Relaxed crystal structures

Al4SnO8 (C2/m), relaxed in r2SCAN:
{"group": "C2/m", "cell": {"a": 11.662, "b": 2.998, "c": 9.366, "beta": 123.1}, "sites": [["Al", "4i", 0.2369, 0, 0.6294], ["Al", "4i", 0.4636, 0, 0.2948], ["Sn", "2a", 0, 0, 0], ["O", "4i", 0.101, 0, 0.6784], ["O", "4i", 0.1763, 0, 0.2333], ["O", "4i", 0.356, 0, 0.5429], ["O", "4i", 0.4342, 0, 0.0887]]}

Al4HfO8 (C2/m), relaxed in r2SCAN:
{"group": "C2/m", "cell": {"a": 11.657, "b": 3.013, "c": 9.412, "beta": 122.63}, "sites": [["Al", "4i", 0.2366, 0, 0.6285], ["Al", "4i", 0.4642, 0, 0.2969], ["Hf", "2a", 0, 0, 0], ["O", "4i", 0.1, 0, 0.6761], ["O", "4i", 0.1784, 0, 0.2346], ["O", "4i", 0.3564, 0, 0.5449], ["O", "4i", 0.4373, 0, 0.0934]]}
